Relaxed surfaces of RbBaSb (F-43m)

Miller indices refer to the conventional cell with roughly a = 8.2 Å. A slab's termination, or an adsorbate's site, needn't be the most stable one. Unless it was free, the lattice is the bulk crystal's, which may come from another functional.

A (111) slab (3 Ba, 3 Rb and 3 Sb atoms), relaxed in r2SCAN with the first 3 atoms held:
9
Lattice="5.7461 0 0 -2.8731 4.9763 0 0 0 28.8021" pbc="T T F"
Rb 0 3.318 12.642
Sb 0 0 14.988
Ba 0 3.318 16.16
Rb 0 0 8.007
Sb 2.873 1.659 10.234
Ba 0 0 11.478
Rb 2.873 1.659 17.291
Sb 0 3.318 19.671
Ba 2.873 1.659 20.816

A (100) slab (8 Ba, 8 Rb and 8 Sb atoms), relaxed in r2SCAN with the first 10 atoms held:
24
Lattice="8.1262 0 0 0 8.1262 0 0 0 32.1525" pbc="T T F"
Sb 0 0 14.045
Rb 4.063 0 14.045
Rb 0 4.063 14.045
Sb 4.063 4.063 14.045
Ba 6.095 2.032 16.076
Ba 2.032 6.095 16.076
Rb 0 0 18.108
Sb 4.063 0 18.108
Sb 0 4.063 18.108
Rb 4.063 4.063 18.108
Ba 2.032 6.095 8.341
Rb 7.469 0.657 9.728
Rb 4.72 3.406 9.728
Sb 0.117 4.18 10.069
Sb 3.946 8.01 10.069
Ba 2.032 2.032 11.998
Ba 6.095 6.095 11.998
Ba 2.032 2.032 20.154
Ba 6.095 6.095 20.154
Sb 8.01 0.117 22.084
Sb 4.18 3.946 22.084
Rb 0.657 4.72 22.425
Rb 3.406 7.469 22.425
Ba 6.095 2.032 23.812

A (311) slab (6 Ba, 6 Rb and 6 Sb atoms), relaxed in r2SCAN with the first 8 atoms held:
18
Lattice="5.7461 0 0 -2.8731 9.5289 0 0 0 29.9884" pbc="T T F"
Rb 0 5.198 12.238
Ba 0 1.733 12.85
Sb 2.873 7.796 13.463
Rb 2.873 0.866 14.688
Ba 0 6.93 15.3
Sb 0 3.465 15.913
Rb 2.873 6.064 17.138
Ba 2.873 2.599 17.751
Ba 2.873 0.351 7.941
Sb 0 6.735 8.573
Ba 2.873 4.973 8.851
Rb 2.873 8.665 10.241
Sb 2.873 2.097 10.785
Sb 0 8.733 18.364
Rb 0 2.657 20.078
Ba 2.873 8.028 20.051
Sb 2.873 4.701 20.642
Rb 0 5.765 22.421
